Relaxed point defects in Mg3TeSe2 (Cmcm)

Each is one defect in a periodic cell, named by the atoms that it adds and removes. Nearby atoms may have rearranged, and its site needn't be the most stable one. Unless it was free, the lattice is the bulk crystal's, which may come from another functional.

One Se vacancy (Mg24Se15Te8, charge -2), relaxed in r2SCAN+rVV10:
47
Lattice="0 6.8575 -6.5479 0 6.8575 6.5479 11.9015 0 0" pbc="T T T"
Se 1.977 5.825 -4.949
Te 5.934 5.847 -4.929
Se 9.936 5.762 -4.942
Mg 9.743 3.477 -3.294
Mg 0.03 6.885 -3.288
Mg 8.158 6.88 -3.269
Mg 3.842 7.029 -3.295
Mg 9.766 10.269 -3.26
Mg 5.986 3.611 -3.077
Mg 5.931 10.303 -3.038
Se 3.928 4.705 -1.831
Se 8.023 4.65 -1.709
Te 0.028 4.533 -1.65
Se 1.987 8.007 -1.609
Se 9.954 8.014 -1.613
Te 11.892 11.403 -1.635
Se 7.924 11.451 -1.629
Te 6.025 7.957 -1.51
Se 3.977 11.529 -1.528
Mg 2.273 3.28 -0.185
Mg 3.654 0.15 -0.099
Mg 2.157 10.271 -0.11
Mg 8.101 0.059 -0.01
Mg 9.676 3.412 -0.016
Mg 0.055 6.839 -0.018
Mg 3.776 6.797 -0.04
Mg 8.125 6.807 -0.002
Mg 9.74 10.321 -0.006
Mg 5.903 10.294 0.119
Mg 5.061 2.773 0.768
Te 0.082 2.329 1.632
Se 2.043 5.623 1.609
Te 5.894 5.565 1.573
Se 9.914 5.71 1.639
Se 3.954 9.148 1.598
Te 11.892 9.176 1.604
Se 7.916 2.266 1.685
Se 7.926 9.177 1.66
Mg 2.798 3.211 2.95
Mg 0.031 6.783 3.208
Mg 3.831 6.85 3.214
Mg 2.19 10.379 3.155
Mg 8.055 6.859 3.254
Se 1.896 7.963 4.703
Te 5.949 8.048 4.881
Se 9.899 8.023 4.888
Mg 11.87 6.888 6.501

One Se vacancy (Mg24Se15Te8, charge -1, atomic moments summing to 0.3 μB), relaxed in r2SCAN+rVV10:
47
Lattice="0 6.8575 -6.5479 0 6.8575 6.5479 11.9015 0 0" pbc="T T T"
Se 9.941 5.754 -4.95
Se 1.987 5.779 -4.939
Te 5.925 5.804 -4.931
Mg 9.732 3.476 -3.297
Mg 0.012 6.881 -3.298
Mg 3.817 6.871 -3.269
Mg 8.163 6.88 -3.278
Mg 5.991 3.577 -3.086
Mg 6.018 10.364 -3.067
Te 0.013 4.55 -1.655
Se 3.94 4.626 -1.724
Se 8.006 4.655 -1.716
Se 2.009 8.014 -1.677
Te 0.025 11.399 -1.656
Te 5.996 7.966 -1.584
Se 9.946 8.025 -1.621
Se 3.988 11.481 -1.594
Se 7.949 11.468 -1.615
Mg 2.184 3.325 -0.125
Mg 2.173 10.261 -0.095
Mg 8.113 0.064 -0.002
Mg 9.659 3.438 -0.02
Mg 0.025 6.849 -0.021
Mg 3.781 6.838 -0.031
Mg 8.119 6.819 -0.021
Mg 9.761 10.313 -0.008
Mg 5.92 10.261 0.105
Mg 5.126 2.896 0.664
Te 0.048 2.325 1.62
Te 5.923 5.63 1.582
Se 2.026 5.662 1.598
Se 9.914 5.72 1.633
Se 3.962 9.148 1.61
Te 0.013 9.176 1.609
Se 7.916 9.167 1.649
Se 7.904 2.284 1.678
Mg 2.661 3.25 2.992
Mg 0.026 6.806 3.224
Mg 3.824 6.871 3.217
Mg 2.191 10.343 3.198
Mg 9.767 3.437 3.28
Mg 8.082 6.874 3.255
Se 1.928 7.973 4.782
Te 5.929 8.043 4.934
Se 9.902 8.031 4.887
Mg 3.693 6.894 6.46
Mg 11.868 6.872 6.499

One Te vacancy (Mg24Se16Te7, charge -2), relaxed in r2SCAN+rVV10:
47
Lattice="0 6.8575 -6.5479 0 6.8575 6.5479 11.9015 0 0" pbc="T T T"
Se 1.966 5.824 -4.919
Te 5.948 5.751 -4.92
Se 9.929 5.824 -4.916
Mg 5.953 3.439 -3.262
Mg 2.176 3.473 -3.29
Mg 9.726 3.468 -3.289
Mg 3.748 6.87 -3.276
Mg 8.153 6.876 -3.265
Mg 11.899 7.388 -3.349
Mg 1.799 10.131 -3.274
Mg 10.126 10.104 -3.291
Mg 5.951 10.216 -3.279
Te 0.003 4.711 -1.838
Se 3.928 11.384 -1.697
Se 7.951 11.391 -1.682
Se 3.944 4.531 -1.605
Se 7.969 4.529 -1.59
Te 5.944 7.93 -1.63
Se 2.024 7.991 -1.513
Se 9.883 8 -1.502
Te 11.886 11.57 -1.45
Mg 8.146 0.013 -0.012
Mg 1.768 3.247 0.003
Mg 10.096 3.27 -0.012
Mg 5.946 3.361 -0.009
Mg 3.754 6.742 0.009
Mg 8.144 6.75 0.02
Mg 0.003 6.835 -0.008
Mg 2.166 10.328 0.003
Mg 5.944 10.295 -0.027
Mg 9.718 10.329 0.003
Mg 11.897 0.527 0.059
Se 3.834 2.268 1.622
Se 8.059 2.267 1.639
Se 1.886 5.565 1.621
Se 10.01 5.565 1.638
Te 5.946 5.68 1.632
Se 3.975 9.155 1.628
Se 7.919 9.154 1.632
Te 11.897 9.162 1.632
Mg 3.749 6.75 3.242
Mg 8.138 6.743 3.253
Mg 11.892 6.835 3.27
Se 2.012 8.002 4.763
Se 9.872 7.989 4.772
Te 5.947 7.932 4.891
Mg 3.741 6.875 6.526

One Te vacancy (Mg24Se16Te7, charge -1, atomic moments summing to 0.3 μB), relaxed in r2SCAN+rVV10:
47
Lattice="0 6.8575 -6.5479 0 6.8575 6.5479 11.9015 0 0" pbc="T T T"
Te 5.947 5.731 -4.917
Se 1.955 5.788 -4.916
Se 9.94 5.789 -4.918
Mg 11.87 7.33 -3.382
Mg 2.171 3.468 -3.292
Mg 9.725 3.468 -3.286
Mg 3.748 6.841 -3.275
Mg 8.146 6.845 -3.266
Mg 9.972 10.143 -3.281
Mg 1.964 10.193 -3.279
Mg 5.956 10.245 -3.282
Te 11.894 4.624 -1.759
Se 3.951 11.399 -1.686
Se 7.952 11.396 -1.682
Se 3.943 4.539 -1.606
Se 7.945 4.542 -1.601
Te 5.944 7.938 -1.644
Se 1.986 8.01 -1.586
Se 9.882 7.998 -1.543
Te 11.899 11.48 -1.53
Mg 1.923 3.287 -0.008
Mg 9.932 3.336 -0.009
Mg 5.939 3.389 -0.006
Mg 3.748 6.785 -0.005
Mg 8.133 6.784 0.021
Mg 11.896 6.834 -0.025
Mg 2.17 10.326 -0.001
Mg 5.951 10.278 -0.021
Mg 9.723 10.325 0.004
Mg 8.146 13.697 -0.012
Mg 0.025 0.471 0.094
Se 3.868 2.259 1.627
Se 8.027 2.259 1.631
Se 1.912 5.609 1.62
Se 9.982 5.61 1.642
Te 5.944 5.702 1.628
Se 3.961 9.132 1.62
Se 7.934 9.132 1.64
Te 11.897 9.157 1.631
Mg 3.762 6.785 3.24
Mg 0 6.834 3.286
Mg 8.143 6.785 3.265
Mg 5.945 10.276 3.282
Se 2.013 7.998 4.805
Se 9.908 8.008 4.846
Te 5.949 7.938 4.91
Mg 3.747 6.844 6.527

One Mg vacancy (Mg23Se16Te8, charge -1, atomic moments summing to 0.6 μB), relaxed in r2SCAN+rVV10:
47
Lattice="0 6.8575 -6.5479 0 6.8575 6.5479 11.9015 0 0" pbc="T T T"
Se 9.876 5.644 -4.876
Se 2.033 5.654 -4.878
Te 5.954 5.752 -4.928
Mg 0 6.719 -3.497
Mg 3.777 6.816 -3.277
Mg 8.132 6.814 -3.275
Te 5.953 7.96 -1.656
Te 11.898 11.363 -1.719
Te 0.005 4.543 -1.635
Se 4.002 4.571 -1.613
Se 7.904 4.567 -1.608
Se 1.984 7.995 -1.648
Se 9.922 7.992 -1.648
Se 3.979 11.436 -1.642
Se 7.923 11.431 -1.638
Mg 2.172 3.418 -0.014
Mg 5.955 3.42 -0.002
Mg 9.741 3.414 -0.01
Mg 8.143 6.85 -0.004
Mg 0.003 6.853 -0.006
Mg 3.763 6.856 -0.006
Mg 2.166 10.291 0
Mg 5.952 10.286 -0.008
Mg 9.736 10.287 0.003
Mg 8.207 13.706 -0.004
Se 3.985 2.274 1.627
Se 7.927 2.27 1.631
Se 1.984 5.712 1.637
Te 5.952 5.743 1.645
Se 9.924 5.711 1.637
Se 4.003 9.139 1.597
Se 7.905 9.134 1.601
Te 0 9.16 1.626
Te 0.009 2.346 1.711
Mg 2.245 3.423 3.267
Mg 5.953 3.424 3.269
Mg 9.662 3.425 3.271
Mg 3.775 6.891 3.263
Mg 8.129 6.889 3.265
Mg 2.228 10.282 3.267
Mg 5.954 10.282 3.268
Mg 9.678 10.28 3.27
Mg 0.006 6.986 3.486
Te 5.952 7.955 4.917
Se 2.031 8.061 4.865
Se 9.874 8.051 4.867
Mg 3.7 6.858 6.54

One interstitial Se atom (Mg24Se17Te8, charge -2), loosely relaxed in r2SCAN+rVV10:
49
Lattice="0 6.8575 -6.5479 0 6.8575 6.5479 11.9015 0 0" pbc="T T T"
Te 5.886 5.79 -4.91
Se 9.931 5.753 -4.895
Se 2.038 5.174 -4.512
Mg 3.608 7.149 -3.669
Mg 0.182 6.733 -3.412
Mg 5.977 3.487 -3.23
Mg 9.785 3.476 -3.237
Mg 8.13 6.868 -3.237
Mg 6.111 10.426 -3.117
Mg 9.561 10.409 -3.129
Se 1.962 7.989 -1.691
Se 4.088 4.456 -1.552
Se 7.947 4.583 -1.623
Te 5.994 7.964 -1.64
Se 3.94 11.37 -1.608
Te 11.883 4.45 -1.544
Se 9.838 7.995 -1.541
Te 0.002 11.508 -1.503
Se 7.901 11.497 -1.499
Mg 3.806 6.801 -0.185
Mg 11.758 0.203 -0.073
Mg 11.843 6.865 -0.115
Mg 2.315 3.453 0.041
Mg 8.089 6.952 0.037
Mg 9.754 10.275 0.049
Mg 8.078 0.093 0.074
Mg 5.949 3.418 0.092
Mg 9.719 3.476 0.086
Mg 2.141 10.245 0.085
Mg 5.91 10.248 0.057
Se 2.061 1.072 0.808
Se 1.97 5.62 1.425
Se 4.066 9.029 1.498
Te 6.057 5.806 1.644
Te 11.81 9.101 1.563
Se 7.883 2.314 1.657
Se 9.835 5.76 1.695
Se 7.921 9.236 1.714
Te 11.523 2.482 2.027
Se 4.306 2.685 2
Mg 3.824 6.716 3.011
Mg 11.885 6.72 3.089
Mg 2.077 3.411 3.247
Mg 8.097 6.983 3.291
Mg 2.36 10.011 3.348
Se 1.968 7.777 4.272
Te 5.925 7.99 4.914
Se 9.868 8.05 4.945
Mg 3.789 6.652 6.211

One interstitial Se atom (Mg24Se17Te8, charge -1, atomic moments summing to 0.6 μB), loosely relaxed in r2SCAN+rVV10:
49
Lattice="0 6.8575 -6.5479 0 6.8575 6.5479 11.9015 0 0" pbc="T T T"
Mg 8.077 6.896 -6.486
Mg 11.671 6.867 -6.369
Se 9.868 5.705 -4.854
Te 6.008 5.735 -4.823
Se 2.005 5.606 -4.661
Mg 2.326 3.555 -3.265
Mg 9.761 3.418 -3.241
Mg 0.01 6.827 -3.171
Mg 3.792 6.932 -3.205
Mg 8.131 6.859 -3.208
Mg 2.127 10.311 -3.237
Mg 5.978 10.289 -3.191
Mg 9.68 10.294 -3.166
Te 0.008 4.468 -1.589
Se 7.952 4.528 -1.583
Se 4.085 4.567 -1.586
Se 1.973 8.024 -1.587
Te 6.007 7.952 -1.585
Se 9.876 7.958 -1.583
Se 7.902 11.446 -1.581
Te 0.009 11.531 -1.586
Se 3.95 11.451 -1.585
Se 1.939 1.162 -0.278
Mg 0.005 6.824 0.009
Mg 3.793 6.925 0.026
Mg 8.132 6.858 0.041
Mg 5.981 10.288 0.026
Mg 9.687 10.295 0.003
Mg 5.96 3.375 0.08
Mg 9.764 3.417 0.074
Mg 2.323 3.559 0.087
Mg 2.128 10.301 0.062
Mg 3.903 13.479 0.149
Se 2.005 5.607 1.487
Se 4.115 9.224 1.475
Te 11.73 9.227 1.457
Se 7.918 2.276 1.668
Te 6.004 5.731 1.655
Se 9.871 5.706 1.689
Se 7.919 9.135 1.713
Se 4.113 2.374 1.904
Te 11.723 2.366 1.935
Mg 3.911 6.629 3.223
Mg 11.673 6.874 3.206
Mg 8.077 6.899 3.319
Mg 5.964 10.237 3.303
Se 1.943 8.019 3.667
Te 5.884 7.94 4.964
Se 9.889 8.003 4.966

One interstitial Te atom (Mg24Se16Te9, charge -2), relaxed in r2SCAN+rVV10:
49
Lattice="0 6.8575 -6.5479 0 6.8575 6.5479 11.9015 0 0" pbc="T T T"
Se 9.892 5.747 -4.871
Te 5.936 5.769 -4.882
Se 2.073 5.163 -4.491
Mg 3.686 7.094 -3.567
Mg 0.224 6.748 -3.427
Mg 5.997 3.47 -3.241
Mg 9.776 3.474 -3.243
Mg 8.144 6.9 -3.216
Mg 6.124 10.424 -3.098
Se 1.968 7.992 -1.672
Se 4.129 4.493 -1.579
Te 11.852 4.472 -1.567
Se 7.946 4.585 -1.622
Te 6.004 7.956 -1.631
Se 3.941 11.33 -1.629
Se 9.83 8.007 -1.524
Te 0.001 11.5 -1.513
Se 7.884 11.519 -1.469
Mg 3.824 6.824 -0.153
Mg 2.267 3.624 -0.073
Mg 11.831 6.875 -0.116
Mg 11.536 0.104 -0.047
Mg 8.093 6.952 0.043
Mg 9.757 10.267 0.041
Mg 8.052 0.125 0.082
Mg 5.948 3.41 0.098
Mg 9.718 3.491 0.091
Mg 5.919 10.241 0.051
Mg 2.134 10.261 0.08
Te 2.006 1.089 0.758
Se 1.971 5.637 1.429
Se 4.09 9.035 1.477
Te 6.071 5.786 1.641
Te 11.803 9.109 1.563
Se 7.886 2.324 1.655
Se 9.814 5.77 1.705
Se 7.922 9.237 1.715
Se 4.344 2.656 2.017
Te 11.45 2.49 2.08
Mg 3.853 6.681 3.023
Mg 11.857 6.727 3.101
Mg 2.071 3.34 3.172
Mg 8.082 7 3.28
Mg 2.397 9.981 3.316
Mg 9.518 3.609 3.444
Se 1.979 7.753 4.189
Te 5.938 8.002 4.899
Se 9.835 8.066 4.932
Mg 3.976 6.556 6.253

One interstitial Te atom (Mg24Se16Te9, charge -1, atomic moments summing to 0.5 μB), relaxed in r2SCAN+rVV10:
49
Lattice="0 6.8575 -6.5479 0 6.8575 6.5479 11.9015 0 0" pbc="T T T"
Mg 8.033 6.908 -6.482
Mg 11.482 6.822 -6.377
Te 6.053 5.71 -4.783
Se 9.804 5.682 -4.831
Se 2.017 5.608 -4.644
Mg 9.76 3.416 -3.235
Mg 2.375 3.597 -3.219
Mg 0.003 6.813 -3.165
Mg 8.125 6.888 -3.19
Mg 3.803 6.955 -3.204
Mg 2.104 10.288 -3.247
Mg 5.995 10.276 -3.194
Mg 9.673 10.309 -3.154
Te 0.001 4.467 -1.586
Se 7.955 4.526 -1.574
Se 4.16 4.611 -1.6
Te 6.011 7.949 -1.581
Se 1.971 8.025 -1.577
Se 9.866 7.956 -1.569
Se 3.951 11.397 -1.6
Te 0.001 11.527 -1.589
Se 7.893 11.459 -1.58
Te 1.908 1.153 -0.331
Mg 11.88 6.814 0.016
Mg 8.129 6.852 0.043
Mg 6.019 10.284 0.02
Mg 9.664 10.28 -0.009
Mg 5.989 3.366 0.078
Mg 9.773 3.429 0.081
Mg 2.426 3.691 0.064
Mg 3.802 6.978 0.059
Mg 2.105 10.31 0.079
Mg 3.999 13.347 0.159
Te 11.706 9.228 1.444
Se 4.139 9.275 1.444
Se 1.999 5.631 1.5
Te 6.015 5.718 1.648
Se 7.922 2.285 1.669
Se 9.857 5.707 1.696
Se 7.922 9.135 1.715
Te 11.7 2.349 1.944
Se 4.122 2.39 1.913
Mg 11.658 6.894 3.228
Mg 3.932 6.556 3.27
Mg 8.056 6.903 3.31
Mg 5.982 10.206 3.293
Se 1.985 8.036 3.502
Te 5.883 7.938 4.961
Se 9.845 8.01 4.956

One interstitial Mg atom (Mg25Se16Te8, charge +2), loosely relaxed in r2SCAN+rVV10:
49
Lattice="0 6.8575 -6.5479 0 6.8575 6.5479 11.9015 0 0" pbc="T T T"
Se 1.958 5.68 -4.923
Te 5.949 5.722 -4.917
Se 9.942 5.679 -4.918
Mg 11.9 6.716 -3.277
Mg 3.804 6.825 -3.309
Mg 8.094 6.826 -3.309
Mg 2.335 10.215 -3.233
Mg 9.565 10.214 -3.233
Te 11.9 11.392 -1.842
Se 3.993 4.586 -1.674
Se 7.906 4.586 -1.674
Se 2.01 8.011 -1.677
Te 5.951 7.981 -1.69
Se 9.887 8.011 -1.676
Se 4.001 11.447 -1.62
Se 7.899 11.446 -1.621
Te 0.001 4.546 -1.447
Mg 11.898 7.21 -0.206
Mg 2.356 3.284 -0.101
Mg 9.545 3.285 -0.1
Mg 3.845 6.893 -0.062
Mg 8.052 6.892 -0.063
Mg 11.899 13.581 -0.059
Mg 5.95 3.462 -0.014
Mg 2.229 10.295 -0.014
Mg 5.949 10.268 -0.002
Mg 9.67 10.297 -0.014
Mg 3.804 13.676 0.009
Mg 8.096 13.674 0.009
Mg -0.001 4.665 1.49
Te 0 2.108 1.618
Se 4.005 2.26 1.628
Se 7.895 2.26 1.627
Se 2.118 5.779 1.649
Te 5.951 5.759 1.629
Se 9.781 5.78 1.643
Se 3.985 9.12 1.62
Se 7.916 9.119 1.62
Te 11.899 9.278 1.63
Mg 2.247 10.289 3.24
Mg 9.654 10.288 3.241
Mg 5.949 3.461 3.273
Mg 3.861 6.901 3.316
Mg 8.042 6.901 3.315
Mg 5.951 10.27 3.251
Mg 0.002 7.116 3.382
Se 2.003 7.997 4.909
Te 5.951 7.987 4.937
Se 9.899 7.996 4.911

Se in place of one Mg atom (Mg23Se17Te8, charge +2), relaxed in r2SCAN+rVV10:
48
Lattice="0 6.8575 -6.5479 0 6.8575 6.5479 11.9015 0 0" pbc="T T T"
Se 1.946 5.738 -5.007
Se 9.957 5.74 -4.998
Te 5.956 5.735 -4.901
Mg 5.956 3.432 -3.278
Mg 3.819 6.914 -3.261
Mg 8.089 6.915 -3.257
Mg 11.897 6.886 -3.176
Te 0.005 11.346 -1.781
Se 3.946 4.58 -1.69
Se 7.964 4.582 -1.695
Te 0.004 4.531 -1.633
Se 1.998 8.009 -1.64
Te 5.953 7.991 -1.615
Se 9.91 8.012 -1.635
Se 4.004 11.437 -1.615
Se 7.905 11.439 -1.616
Mg 5.951 3.441 -0.028
Mg 2.212 3.477 0.012
Mg 9.695 3.486 0.015
Mg 0.005 6.859 -0.004
Mg 3.782 6.852 -0.008
Mg 8.124 6.859 -0.004
Mg 2.215 10.225 -0.024
Mg 9.697 10.236 -0.021
Mg 5.958 10.273 0.023
Se 4.005 2.271 1.606
Se 7.903 2.274 1.605
Se 1.995 5.699 1.626
Te 5.954 5.731 1.601
Se 9.911 5.703 1.629
Te 0.003 9.189 1.623
Se 3.947 9.129 1.686
Se 7.96 9.13 1.68
Te 0.004 2.37 1.77
Mg 0.005 6.831 3.166
Mg 3.818 6.798 3.244
Mg 8.087 6.795 3.25
Mg 2.35 3.429 3.267
Mg 5.952 3.433 3.27
Mg 9.559 3.425 3.271
Mg 2.139 10.285 3.27
Mg 9.769 10.282 3.27
Te 5.953 7.983 4.889
Se 1.956 7.972 4.989
Se 9.961 7.974 4.995
Se 0.005 6.859 6.545
Mg 3.849 6.852 6.54
Mg 8.061 6.857 6.544

Se in place of one Mg atom (Mg23Se17Te8, charge -2), loosely relaxed in r2SCAN+rVV10:
48
Lattice="0 6.8575 -6.5479 0 6.8575 6.5479 11.9015 0 0" pbc="T T T"
Se 9.953 5.746 -4.967
Te 5.964 5.752 -4.887
Se 1.83 5.641 -3.912
Mg 9.8 3.461 -3.295
Mg 8.087 6.794 -3.306
Mg 3.906 7.029 -3.348
Mg 11.662 6.933 -3.177
Se 4.115 11.32 -1.876
Te 11.843 11.387 -1.841
Se 9.873 8.034 -1.663
Se 7.945 11.458 -1.664
Se 7.99 4.573 -1.641
Te 6.007 7.98 -1.643
Se 4.089 4.522 -1.538
Te 11.847 4.534 -1.477
Se 2.013 8.086 -1.538
Mg 2.247 3.298 -0.073
Mg 2.302 10.276 -0.15
Mg 5.951 10.386 -0.074
Mg 9.766 10.355 -0.06
Mg 5.929 3.379 -0.021
Mg 9.743 3.422 0.007
Mg 3.809 6.835 -0.003
Mg 0.065 6.898 0.019
Mg 8.136 6.854 -0.014
Se 2.357 12.796 0.409
Te 0.017 9.283 1.535
Te 0.043 2.235 1.595
Se 3.995 2.28 1.617
Se 7.95 2.289 1.614
Se 2.015 5.729 1.614
Te 6.012 5.76 1.594
Se 9.916 5.778 1.627
Se 4.075 9.175 1.556
Se 7.998 9.188 1.577
Mg 2.238 3.43 3.184
Mg 5.919 3.385 3.16
Mg 9.714 3.474 3.214
Mg 0.013 6.939 3.185
Mg 6.059 10.286 3.249
Mg 8.105 6.938 3.252
Mg 2.356 10.116 3.257
Mg 3.822 6.776 3.415
Se 1.918 8.092 4.642
Te 5.981 7.972 4.859
Se 9.922 8.028 4.89
Mg 0.003 6.874 6.371
Mg 8.059 6.856 6.511

Se in place of one Mg atom (Mg23Se17Te8, charge -4), loosely relaxed in r2SCAN+rVV10:
48
Lattice="0 6.8575 -6.5479 0 6.8575 6.5479 11.9015 0 0" pbc="T T T"
Mg 0.323 6.418 -5.99
Te 6.107 5.687 -4.943
Se 9.898 5.717 -4.932
Mg 3.703 6.852 -4.688
Se 1.659 5.743 -3.84
Mg 8.114 6.795 -3.262
Mg 2.228 10.211 -3.33
Mg 9.799 3.454 -3.249
Mg 11.873 7.157 -2.776
Se 4.317 11.052 -2.015
Te 11.859 11.456 -1.761
Te 6.01 7.884 -1.698
Se 7.975 11.434 -1.691
Se 7.962 4.538 -1.641
Se 4.094 4.576 -1.577
Se 9.81 8.081 -1.638
Se 1.951 8.157 -1.352
Te 11.717 4.625 -1.301
Mg 2.183 3.421 -0.153
Se 2.661 12.92 -0.237
Mg 5.918 3.451 -0.095
Mg 6.022 10.263 -0.135
Mg 2.43 10.395 -0.147
Mg 9.704 3.408 0.038
Mg 3.836 6.831 -0.046
Mg 8.083 6.845 -0.003
Mg 9.747 10.349 -0.034
Mg 0.135 6.877 0.288
Se 3.98 2.416 1.48
Se 4.137 9.237 1.499
Se 7.976 2.256 1.595
Te 6.022 5.755 1.585
Se 7.975 9.175 1.595
Te 11.854 9.336 1.568
Te 0.03 2.212 1.662
Se 9.89 5.806 1.721
Se 2.066 5.77 1.765
Mg 6.072 3.261 3.072
Mg 2.487 10.338 3.123
Mg 9.767 3.482 3.246
Mg 6.008 10.255 3.236
Mg 8.062 6.959 3.252
Mg 11.825 7.087 3.429
Mg 3.556 6.636 3.97
Se 1.807 8.486 4.524
Te 5.942 7.956 4.867
Se 9.841 8.068 4.899
Mg 8.118 6.822 6.471

Se in place of one Mg atom (Mg23Se17Te8, charge -1, atomic moments summing to 0.6 μB), loosely relaxed in r2SCAN+rVV10:
48
Lattice="0 6.8575 -6.5479 0 6.8575 6.5479 11.9015 0 0" pbc="T T T"
Se 9.94 5.769 -4.971
Te 5.933 5.745 -4.916
Se 1.768 5.601 -3.959
Mg 9.796 3.469 -3.302
Mg 8.069 6.814 -3.309
Mg 3.919 7 -3.333
Mg 11.636 6.962 -3.17
Se 4.136 11.306 -1.853
Te 0.031 11.427 -1.754
Se 7.995 4.595 -1.651
Se 7.976 11.473 -1.662
Se 4.078 4.54 -1.579
Se 2.023 8.029 -1.591
Te 6.007 7.975 -1.641
Se 9.878 8.054 -1.648
Te 11.858 4.538 -1.5
Mg 2.388 10.156 -0.162
Mg 2.256 3.338 -0.067
Mg 5.995 10.363 -0.072
Mg 5.926 3.382 -0.034
Mg 9.719 3.441 0.009
Mg 3.826 6.818 0.001
Mg 0.066 6.885 0.025
Mg 8.14 6.854 -0.005
Mg 9.765 10.356 -0.039
Se 2.197 12.735 0.371
Te 0.045 9.272 1.529
Se 3.988 2.243 1.589
Te 0.039 2.301 1.649
Se 7.943 2.283 1.61
Se 2.026 5.731 1.621
Te 6.008 5.749 1.593
Se 4.094 9.147 1.562
Se 8.004 9.188 1.581
Se 9.939 5.769 1.661
Mg 2.295 3.435 3.171
Mg 5.926 3.367 3.153
Mg 9.685 3.463 3.227
Mg 8.095 6.931 3.249
Mg 0.042 6.958 3.19
Mg 6.072 10.295 3.241
Mg 2.38 10.085 3.258
Mg 3.829 6.767 3.423
Se 1.926 8.094 4.685
Te 5.973 7.983 4.844
Se 9.905 8.059 4.876
Mg 11.781 7.014 6.381
Mg 8.036 6.874 6.507

Se in place of one Mg atom (Mg23Se17Te8, charge -3, atomic moments summing to 0.6 μB), relaxed in r2SCAN+rVV10:
48
Lattice="0 6.8575 -6.5479 0 6.8575 6.5479 11.9015 0 0" pbc="T T T"
Se 9.95 5.748 -4.948
Te 5.979 5.752 -4.905
Se 1.783 5.705 -3.868
Mg 3.868 7.017 -3.422
Mg 9.816 3.451 -3.275
Mg 8.09 6.769 -3.292
Mg 11.688 6.945 -3.102
Se 4.211 11.235 -1.953
Te 11.849 11.41 -1.849
Se 9.846 8.042 -1.658
Se 7.96 11.454 -1.657
Se 7.983 4.555 -1.637
Te 6.014 7.972 -1.649
Se 4.082 4.552 -1.529
Se 2.032 8.119 -1.492
Te 11.794 4.552 -1.412
Mg 2.219 3.312 -0.099
Mg 2.34 10.346 -0.136
Mg 5.951 10.385 -0.092
Mg 5.915 3.413 -0.041
Mg 9.736 3.409 0.025
Mg 3.82 6.856 0.025
Mg 8.123 6.851 -0.004
Mg 9.775 10.371 -0.05
Mg 0.166 13.659 -0.05
Mg 0.086 6.902 0.07
Se 2.56 12.844 0.138
Te 11.89 9.302 1.526
Te 0.046 2.234 1.634
Se 3.984 2.275 1.552
Se 7.96 2.285 1.617
Te 6.018 5.772 1.602
Se 4.103 9.2 1.554
Se 8.001 9.191 1.582
Se 2.026 5.746 1.653
Se 9.903 5.794 1.662
Mg 5.956 3.329 3.093
Mg 2.25 3.406 3.181
Mg 9.728 3.484 3.226
Mg 11.887 6.988 3.234
Mg 2.368 10.235 3.211
Mg 6.043 10.288 3.236
Mg 8.103 6.951 3.268
Mg 3.766 6.748 3.575
Se 1.881 8.229 4.586
Te 5.978 7.979 4.88
Se 9.924 8.018 4.916
Mg 8.082 6.835 6.517

Te in place of one Mg atom (Mg23Se16Te9, charge +1, atomic moments summing to 0.6 μB), loosely relaxed in r2SCAN+rVV10:
48
Lattice="0 6.8575 -6.5479 0 6.8575 6.5479 11.9015 0 0" pbc="T T T"
Mg 3.831 6.838 -6.481
Se 9.894 5.714 -4.965
Te 5.994 5.738 -4.903
Se 2.168 5.616 -4.727
Mg 8.102 6.914 -3.282
Mg 2.213 3.42 -3.228
Mg 0.11 6.831 -3.203
Mg 3.872 6.852 -3.191
Mg 2.33 10.264 -3.238
Te 0.003 11.326 -1.808
Se 7.921 4.609 -1.701
Se 9.93 8.003 -1.67
Se 7.912 11.448 -1.66
Te 0.006 4.502 -1.608
Se 4.009 4.558 -1.584
Se 2.018 8.007 -1.592
Te 5.963 7.991 -1.631
Se 3.991 11.44 -1.585
Mg 9.678 3.473 -0.057
Mg 9.696 10.223 -0.067
Mg 5.942 3.425 -0.023
Mg 0.003 6.855 -0.005
Mg 3.784 6.855 0.036
Mg 8.124 6.861 -0.047
Mg 2.23 10.242 0.047
Mg 5.966 10.286 0.012
Mg 2.213 3.493 0.056
Se 3.993 2.267 1.65
Se 7.92 2.275 1.574
Te 5.944 5.721 1.62
Se 9.889 5.707 1.581
Te 0.001 9.206 1.601
Se 7.901 9.158 1.573
Se 1.98 5.712 1.66
Se 3.984 9.106 1.69
Te 0.004 2.387 1.799
Mg 9.578 3.451 3.228
Mg 8.037 6.863 3.181
Mg 11.799 6.878 3.194
Mg 9.695 10.296 3.219
Mg 5.954 3.427 3.268
Mg 3.806 6.8 3.272
Mg 5.953 10.283 3.269
Se 9.743 8.099 4.717
Te 5.914 7.969 4.894
Se 2.012 8.001 4.956
Te 0.004 6.855 6.544
Mg 8.078 6.876 6.471

Mg in place of one Se atom (Mg25Se15Te8, charge +2), relaxed in r2SCAN+rVV10:
48
Lattice="0 6.8575 -6.5479 0 6.8575 6.5479 11.9015 0 0" pbc="T T T"
Se 1.924 5.654 -4.913
Se 9.899 5.746 -4.912
Te 5.872 5.759 -4.911
Mg 5.033 8.538 -4.918
Mg 8.141 6.899 -3.268
Mg 11.82 6.851 -3.265
Mg 2.172 10.227 -3.289
Mg 3.585 6.542 -3.118
Te 5.88 8.021 -1.776
Se 7.991 4.656 -1.718
Se 1.951 7.98 -1.657
Se 3.976 11.358 -1.698
Te 0.022 4.533 -1.647
Se 3.981 4.502 -1.579
Se 9.899 8.055 -1.639
Te 0.023 11.394 -1.625
Se 7.99 11.509 -1.561
Mg 6.177 3.747 -0.199
Mg 3.583 13.398 -0.159
Mg 8.14 0.042 -0.008
Mg 2.179 3.367 0.015
Mg 9.772 3.489 -0.027
Mg 11.882 6.818 0.004
Mg 3.728 6.886 0.023
Mg 8.142 6.928 -0.01
Mg 2.14 10.208 -0.007
Mg 5.934 10.239 0.019
Mg 9.77 10.298 0.021
Te 0.009 2.296 1.637
Se 7.851 2.357 1.632
Se 2 5.654 1.635
Se 9.902 5.718 1.637
Te 5.946 5.828 1.636
Se 3.966 9.132 1.636
Te 11.896 9.136 1.635
Se 7.885 9.185 1.642
Mg 3.727 6.884 3.248
Mg 9.775 3.489 3.3
Mg 11.88 6.818 3.269
Mg 8.141 6.931 3.283
Mg 2.139 10.209 3.279
Mg 5.933 10.241 3.256
Mg 9.77 10.298 3.253
Mg 6.171 3.746 3.469
Se 1.947 7.979 4.928
Se 9.899 8.056 4.915
Te 5.875 8.02 5.047
Mg 11.817 6.853 6.54
